Relaxed structures from a DFT study of the reaction S (adatom) + Ge (top layer) → S (top layer) + Ge (adatom) (incorporation of an adatom) on clean Ge(001)-2×1

They can include metastable forms and reference structures, such as a clean host or a free molecule. Learned potentials proposed many of the starting structures, and made any amorphous part.

A slab (Ge112H32S), relaxed in r2SCAN+rVV10 with the first 64 atoms held:
145
Lattice="16.001 0 0 0 16.001 0 0 0 25" pbc="T T F"
H 2 0.829 6
H 6 0.829 6
H 10.001 0.829 6
H 14.001 0.829 6
H 2 3.171 6
H 6 3.171 6
H 10.001 3.171 6
H 14.001 3.171 6
H 2 4.829 6
H 6 4.829 6
H 10.001 4.829 6
H 14.001 4.829 6
H 2 7.171 6
H 6 7.171 6
H 10.001 7.171 6
H 14.001 7.171 6
H 2 8.83 6
H 6 8.83 6
H 10.001 8.83 6
H 14.001 8.83 6
H 2 11.172 6
H 6 11.172 6
H 10.001 11.172 6
H 14.001 11.172 6
H 2 12.83 6
H 6 12.83 6
H 10.001 12.83 6
H 14.001 12.83 6
H 2 15.172 6
H 6 15.172 6
H 10.001 15.172 6
H 14.001 15.172 6
Ge 2 2 7
Ge 6 2 7
Ge 10.001 2 7
Ge 14.001 2 7
Ge 2 6 7
Ge 6 6 7
Ge 10.001 6 7
Ge 14.001 6 7
Ge 2 10.001 7
Ge 6 10.001 7
Ge 10.001 10.001 7
Ge 14.001 10.001 7
Ge 2 14.001 7
Ge 6 14.001 7
Ge 10.001 14.001 7
Ge 14.001 14.001 7
Ge 0 2 8.414
Ge 4 2 8.414
Ge 8.001 2 8.414
Ge 12.001 2 8.414
Ge 0 6 8.414
Ge 4 6 8.414
Ge 8.001 6 8.414
Ge 12.001 6 8.414
Ge 0 10.001 8.414
Ge 4 10.001 8.414
Ge 8.001 10.001 8.414
Ge 12.001 10.001 8.414
Ge 0 14.001 8.414
Ge 4 14.001 8.414
Ge 8.001 14.001 8.414
Ge 12.001 14.001 8.414
Ge 4.06 -0.001 9.825
Ge 7.998 0.002 9.838
Ge 12.046 0.002 9.84
Ge 15.97 0.005 9.839
Ge 4.021 4.002 9.829
Ge 7.943 3.998 9.825
Ge 12.016 3.995 9.818
Ge 15.955 3.991 9.811
Ge 0.004 8.01 9.808
Ge 4.049 8.002 9.815
Ge 7.971 8.005 9.809
Ge 12.057 8.001 9.807
Ge 4.02 11.997 9.831
Ge 7.95 11.997 9.833
Ge 12.02 12.001 9.822
Ge 15.935 11.998 9.832
Ge 2.026 0.001 11.145
Ge 1.973 3.997 11.145
Ge 9.977 3.963 11.144
Ge 10.018 7.995 11.108
Ge 1.97 12.001 11.149
Ge 10.029 0.024 11.2
Ge 2.03 8.001 11.152
Ge 9.989 12.006 11.157
Ge 6.03 -0.001 11.33
Ge 5.98 4 11.339
Ge 13.989 3.966 11.294
Ge 6.01 7.998 11.308
Ge 14.041 8.015 11.278
Ge 5.983 11.995 11.346
Ge 13.958 12.004 11.349
Ge 14.005 0.02 11.361
Ge 1.995 1.999 12.539
Ge 1.984 5.997 12.535
Ge 9.925 5.994 12.453
Ge 1.995 10.002 12.541
Ge 10.012 9.976 12.495
Ge 1.997 14.002 12.535
Ge 10.026 2.021 12.613
Ge 9.993 13.995 12.557
Ge 14.057 6 12.664
Ge 6.009 1.995 12.795
Ge 13.958 2.023 12.847
Ge 5.981 6.024 12.788
Ge 5.986 9.972 12.796
Ge 14.004 9.974 12.794
Ge 6.002 14 12.801
Ge 13.99 14.008 12.814
Ge 11.92 6.058 13.843
Ge 8.146 10.065 14.05
Ge 3.914 1.87 14.125
Ge 0.078 2.136 14.13
Ge 0.06 5.87 14.122
Ge 8.119 5.915 14.065
Ge 3.895 6.13 14.131
Ge 3.902 9.862 14.147
Ge 11.877 9.937 14.126
Ge 0.083 10.129 14.139
Ge 0.088 13.878 14.134
Ge 3.909 14.131 14.129
Ge 11.873 2.015 14.247
Ge 8.072 2.191 14.156
Ge 8.086 13.857 14.151
Ge 11.902 14.175 14.163
Ge 0.985 0.01 14.919
Ge 8.979 0.033 14.933
Ge 3.008 3.996 14.918
Ge 0.963 7.991 14.919
Ge 3.013 12.002 14.92
Ge 10.952 12.058 14.958
S 8.626 7.995 15.183
Ge 11.052 4.144 15.327
Ge 11.09 7.904 15.412
Ge 3.376 0.003 15.741
Ge 0.609 4.006 15.743
Ge 8.568 11.924 15.744
Ge 0.621 12.005 15.747
Ge 11.349 0.05 15.759
Ge 8.548 4.108 15.783
Ge 3.353 7.988 15.756
Ge 12.379 5.959 16.387

A slab (Ge112H32S), relaxed in r2SCAN+rVV10 with the first 64 atoms held:
145
Lattice="16.001 0 0 0 16.001 0 0 0 25" pbc="T T F"
H 2 0.829 6
H 6 0.829 6
H 10.001 0.829 6
H 14.001 0.829 6
H 2 3.171 6
H 6 3.171 6
H 10.001 3.171 6
H 14.001 3.171 6
H 2 4.829 6
H 6 4.829 6
H 10.001 4.829 6
H 14.001 4.829 6
H 2 7.171 6
H 6 7.171 6
H 10.001 7.171 6
H 14.001 7.171 6
H 2 8.83 6
H 6 8.83 6
H 10.001 8.83 6
H 14.001 8.83 6
H 2 11.172 6
H 6 11.172 6
H 10.001 11.172 6
H 14.001 11.172 6
H 2 12.83 6
H 6 12.83 6
H 10.001 12.83 6
H 14.001 12.83 6
H 2 15.172 6
H 6 15.172 6
H 10.001 15.172 6
H 14.001 15.172 6
Ge 2 2 7
Ge 6 2 7
Ge 10.001 2 7
Ge 14.001 2 7
Ge 2 6 7
Ge 6 6 7
Ge 10.001 6 7
Ge 14.001 6 7
Ge 2 10.001 7
Ge 6 10.001 7
Ge 10.001 10.001 7
Ge 14.001 10.001 7
Ge 2 14.001 7
Ge 6 14.001 7
Ge 10.001 14.001 7
Ge 14.001 14.001 7
Ge 0 2 8.414
Ge 4 2 8.414
Ge 8.001 2 8.414
Ge 12.001 2 8.414
Ge 0 6 8.414
Ge 4 6 8.414
Ge 8.001 6 8.414
Ge 12.001 6 8.414
Ge 0 10.001 8.414
Ge 4 10.001 8.414
Ge 8.001 10.001 8.414
Ge 12.001 10.001 8.414
Ge 0 14.001 8.414
Ge 4 14.001 8.414
Ge 8.001 14.001 8.414
Ge 12.001 14.001 8.414
Ge 4.068 -0.001 9.828
Ge 7.984 0.001 9.827
Ge 12.048 -0.001 9.829
Ge 4.019 4.004 9.826
Ge 7.956 3.999 9.832
Ge 12.019 3.998 9.819
Ge 15.947 4.005 9.817
Ge 4.045 8.002 9.813
Ge 7.982 8.001 9.82
Ge 12.062 8 9.815
Ge 15.978 8 9.828
Ge 4.021 12 9.833
Ge 7.946 11.999 9.825
Ge 12.021 12.001 9.814
Ge 15.939 12 9.825
Ge 15.989 15.999 9.825
Ge 2.033 0 11.146
Ge 1.971 4.004 11.145
Ge 2.023 8.003 11.146
Ge 10.032 7.996 11.129
Ge 1.968 12 11.146
Ge 9.986 12.01 11.135
Ge 10.018 0.007 11.165
Ge 9.993 3.986 11.163
Ge 6.034 0.005 11.345
Ge 5.981 4.016 11.33
Ge 13.977 4.024 11.31
Ge 6.007 8.009 11.302
Ge 14.015 8 11.331
Ge 5.986 12.003 11.347
Ge 13.965 11.995 11.329
Ge 14.023 15.999 11.321
Ge 2.006 2.003 12.532
Ge 1.983 6.003 12.536
Ge 9.992 6.003 12.511
Ge 1.986 10.001 12.539
Ge 9.996 9.997 12.494
Ge 2 14 12.536
Ge 9.958 14.002 12.528
Ge 9.966 1.992 12.567
Ge 14.034 2.02 12.743
Ge 6 2.023 12.791
Ge 5.975 6.037 12.778
Ge 13.961 6.007 12.801
Ge 5.979 9.98 12.79
Ge 13.969 9.995 12.795
Ge 6.018 14.001 12.817
Ge 14.002 14 12.789
Ge 8.11 5.941 14.046
Ge 8.128 10.056 14.049
Ge 3.916 1.878 14.127
Ge 11.96 1.929 14.076
Ge 0.089 2.133 14.12
Ge 8.082 2.121 14.142
Ge 0.061 5.871 14.124
Ge 3.897 6.142 14.132
Ge 11.851 6.118 14.145
Ge 11.86 9.835 14.124
Ge 3.897 9.868 14.138
Ge 0.063 10.128 14.127
Ge 0.084 13.869 14.132
Ge 11.879 14.017 14.094
Ge 3.914 14.132 14.133
Ge 8.126 13.852 14.155
Ge 0.985 0.002 14.907
Ge 3.01 4.006 14.912
Ge 10.948 3.985 14.93
Ge 0.963 7.999 14.915
Ge 10.932 11.935 14.932
Ge 3.011 12.004 14.922
S 8.573 7.999 15.178
Ge 8.499 15.988 15.393
Ge 11.484 15.999 15.508
Ge 3.376 0.007 15.742
Ge 0.615 4.004 15.737
Ge 8.556 4.075 15.743
Ge 11.036 7.988 15.707
Ge 0.615 11.995 15.742
Ge 3.35 8.002 15.752
Ge 8.561 11.908 15.754
Ge 9.899 1.166 16.928

A slab (Ge112H32S), relaxed in r2SCAN+rVV10 with the first 64 atoms held:
145
Lattice="16.001 0 0 0 16.001 0 0 0 25" pbc="T T F"
H 2 0.829 6
H 6 0.829 6
H 10.001 0.829 6
H 14.001 0.829 6
H 2 3.171 6
H 6 3.171 6
H 10.001 3.171 6
H 14.001 3.171 6
H 2 4.829 6
H 6 4.829 6
H 10.001 4.829 6
H 14.001 4.829 6
H 2 7.171 6
H 6 7.171 6
H 10.001 7.171 6
H 14.001 7.171 6
H 2 8.83 6
H 6 8.83 6
H 10.001 8.83 6
H 14.001 8.83 6
H 2 11.172 6
H 6 11.172 6
H 10.001 11.172 6
H 14.001 11.172 6
H 2 12.83 6
H 6 12.83 6
H 10.001 12.83 6
H 14.001 12.83 6
H 2 15.172 6
H 6 15.172 6
H 10.001 15.172 6
H 14.001 15.172 6
Ge 2 2 7
Ge 6 2 7
Ge 10.001 2 7
Ge 14.001 2 7
Ge 2 6 7
Ge 6 6 7
Ge 10.001 6 7
Ge 14.001 6 7
Ge 2 10.001 7
Ge 6 10.001 7
Ge 10.001 10.001 7
Ge 14.001 10.001 7
Ge 2 14.001 7
Ge 6 14.001 7
Ge 10.001 14.001 7
Ge 14.001 14.001 7
Ge 0 2 8.414
Ge 4 2 8.414
Ge 8.001 2 8.414
Ge 12.001 2 8.414
Ge 0 6 8.414
Ge 4 6 8.414
Ge 8.001 6 8.414
Ge 12.001 6 8.414
Ge 0 10.001 8.414
Ge 4 10.001 8.414
Ge 8.001 10.001 8.414
Ge 12.001 10.001 8.414
Ge 0 14.001 8.414
Ge 4 14.001 8.414
Ge 8.001 14.001 8.414
Ge 12.001 14.001 8.414
Ge 4.057 0 9.833
Ge 7.982 0.001 9.831
Ge 15.986 0.001 9.832
Ge 4.018 4.001 9.829
Ge 7.958 3.997 9.818
Ge 12.019 3.996 9.817
Ge 15.945 4.003 9.831
Ge 4.04 8.001 9.818
Ge 7.984 8.003 9.814
Ge 12.073 8.002 9.81
Ge 15.978 8 9.824
Ge 4.019 12 9.823
Ge 7.949 12 9.827
Ge 12.021 12.002 9.824
Ge 15.934 12.001 9.823
Ge 12.053 15.998 9.823
Ge 9.984 3.995 11.149
Ge 10.038 8.002 11.108
Ge 1.972 11.993 11.131
Ge 9.982 12.003 11.15
Ge 2.028 0.005 11.166
Ge 10.025 -0.001 11.155
Ge 1.978 4.01 11.16
Ge 2.015 7.998 11.152
Ge 6.024 0 11.345
Ge 5.994 3.984 11.315
Ge 13.965 3.993 11.325
Ge 6.011 8.005 11.298
Ge 14.025 7.997 11.334
Ge 5.979 12 11.335
Ge 13.969 11.988 11.342
Ge 14.017 15.992 11.326
Ge 9.992 1.998 12.547
Ge 1.962 6.012 12.549
Ge 10.021 6.017 12.489
Ge 1.946 9.998 12.521
Ge 10.013 9.984 12.496
Ge 1.979 13.986 12.536
Ge 9.995 14 12.545
Ge 1.981 2.013 12.561
Ge 6.032 6.006 12.738
Ge 5.986 2.007 12.809
Ge 13.978 1.986 12.78
Ge 13.973 5.991 12.783
Ge 5.993 9.98 12.785
Ge 13.993 9.988 12.813
Ge 5.992 13.995 12.806
Ge 13.985 13.996 12.794
Ge 8.153 5.939 14.032
Ge 8.143 10.056 14.042
Ge 11.904 1.861 14.144
Ge 0.044 2.128 14.135
Ge 8.078 2.16 14.14
Ge 0.07 5.908 14.114
Ge 3.958 6.075 14.06
Ge 11.876 6.143 14.121
Ge 11.873 9.848 14.128
Ge 3.869 9.987 14.087
Ge 0.111 10.122 14.144
Ge 8.082 13.839 14.141
Ge 0.068 13.87 14.136
Ge 11.902 14.13 14.148
Ge 3.894 14.151 14.132
Ge 3.893 1.908 14.157
Ge 0.961 0.007 14.899
Ge 8.976 0 14.945
Ge 10.994 4.002 14.88
Ge 10.99 11.989 14.888
Ge 2.967 4.031 14.959
Ge 2.941 12.065 14.962
S 8.577 7.996 15.178
Ge 0.497 8.006 15.361
Ge 3.471 7.999 15.499
Ge 3.344 0.018 15.738
Ge 0.558 4.028 15.75
Ge 8.62 4.088 15.721
Ge 11.051 7.994 15.709
Ge 8.617 11.911 15.727
Ge 0.56 12.003 15.771
Ge 11.369 15.998 15.756
Ge 1.875 6.808 16.902

A slab (Ge112H32S), relaxed in r2SCAN+rVV10 with the first 64 atoms held:
145
Lattice="16.001 0 0 0 16.001 0 0 0 25" pbc="T T F"
H 2 0.829 6
H 6 0.829 6
H 10.001 0.829 6
H 14.001 0.829 6
H 2 3.171 6
H 6 3.171 6
H 10.001 3.171 6
H 14.001 3.171 6
H 2 4.829 6
H 6 4.829 6
H 10.001 4.829 6
H 14.001 4.829 6
H 2 7.171 6
H 6 7.171 6
H 10.001 7.171 6
H 14.001 7.171 6
H 2 8.83 6
H 6 8.83 6
H 10.001 8.83 6
H 14.001 8.83 6
H 2 11.172 6
H 6 11.172 6
H 10.001 11.172 6
H 14.001 11.172 6
H 2 12.83 6
H 6 12.83 6
H 10.001 12.83 6
H 14.001 12.83 6
H 2 15.172 6
H 6 15.172 6
H 10.001 15.172 6
H 14.001 15.172 6
Ge 2 2 7
Ge 6 2 7
Ge 10.001 2 7
Ge 14.001 2 7
Ge 2 6 7
Ge 6 6 7
Ge 10.001 6 7
Ge 14.001 6 7
Ge 2 10.001 7
Ge 6 10.001 7
Ge 10.001 10.001 7
Ge 14.001 10.001 7
Ge 2 14.001 7
Ge 6 14.001 7
Ge 10.001 14.001 7
Ge 14.001 14.001 7
Ge 0 2 8.414
Ge 4 2 8.414
Ge 8.001 2 8.414
Ge 12.001 2 8.414
Ge 0 6 8.414
Ge 4 6 8.414
Ge 8.001 6 8.414
Ge 12.001 6 8.414
Ge 0 10.001 8.414
Ge 4 10.001 8.414
Ge 8.001 10.001 8.414
Ge 12.001 10.001 8.414
Ge 0 14.001 8.414
Ge 4 14.001 8.414
Ge 8.001 14.001 8.414
Ge 12.001 14.001 8.414
Ge 4.022 -0.001 9.831
Ge 7.941 0.006 9.829
Ge 11.999 0.003 9.829
Ge 15.951 0.01 9.81
Ge 4.062 4.003 9.827
Ge 7.987 3.994 9.828
Ge 12.06 3.992 9.828
Ge 15.973 3.997 9.839
Ge 4.012 8.003 9.823
Ge 7.956 8.01 9.828
Ge 12.029 8.006 9.818
Ge 15.937 8.005 9.832
Ge 0.005 11.99 9.812
Ge 4.062 12 9.818
Ge 7.975 11.992 9.819
Ge 12.058 11.999 9.81
Ge 2.028 3.996 11.146
Ge 9.999 8.032 11.15
Ge 2.037 12.006 11.149
Ge 10.027 12.016 11.124
Ge 1.969 15.999 11.143
Ge 9.959 0.002 11.172
Ge 10.031 3.915 11.155
Ge 1.971 8.001 11.15
Ge 13.985 0.03 11.289
Ge 6.035 3.995 11.341
Ge 5.98 8.032 11.319
Ge 13.962 8.01 11.35
Ge 6.017 12.022 11.33
Ge 14.039 11.982 11.283
Ge 5.978 15.995 11.341
Ge 14.008 3.971 11.363
Ge 10.024 5.974 12.426
Ge 1.999 1.996 12.536
Ge 1.998 5.997 12.534
Ge 2 10.001 12.535
Ge 10.024 10.038 12.544
Ge 1.976 14.005 12.545
Ge 9.854 13.985 12.51
Ge 10.044 1.964 12.627
Ge 14.033 14 12.666
Ge 6.01 1.998 12.806
Ge 5.957 6.038 12.774
Ge 14.001 5.999 12.799
Ge 5.998 10.012 12.799
Ge 13.991 10.023 12.82
Ge 6.019 14 12.82
Ge 13.959 1.968 12.852
Ge 11.888 14.002 13.822
Ge 8.141 5.986 13.988
Ge 0.082 1.857 14.128
Ge 3.912 2.126 14.129
Ge 11.86 5.795 14.071
Ge 3.897 5.885 14.149
Ge 0.09 6.124 14.138
Ge 0.09 9.884 14.132
Ge 3.909 10.154 14.141
Ge 8.132 10.269 14.062
Ge 3.906 13.88 14.117
Ge 0.036 14.135 14.129
Ge 8.075 1.771 14.166
Ge 11.893 10.306 14.212
Ge 8.089 13.918 14.187
Ge 11.887 1.943 14.269
Ge 3.002 -0.001 14.918
Ge 0.985 3.985 14.916
Ge 3.006 8.025 14.921
Ge 11.122 8.022 14.868
Ge 0.966 12.023 14.918
Ge 9.031 3.878 14.975
S 8.804 7.977 15.135
Ge 11.085 15.839 15.409
Ge 11.032 12.251 15.538
Ge 3.376 3.994 15.747
Ge 0.615 8.007 15.745
Ge 3.361 12.03 15.749
Ge 0.6 15.993 15.748
Ge 11.405 3.961 15.752
Ge 8.496 12.008 15.812
Ge 8.558 15.86 15.77
Ge 12.633 14.05 16.289
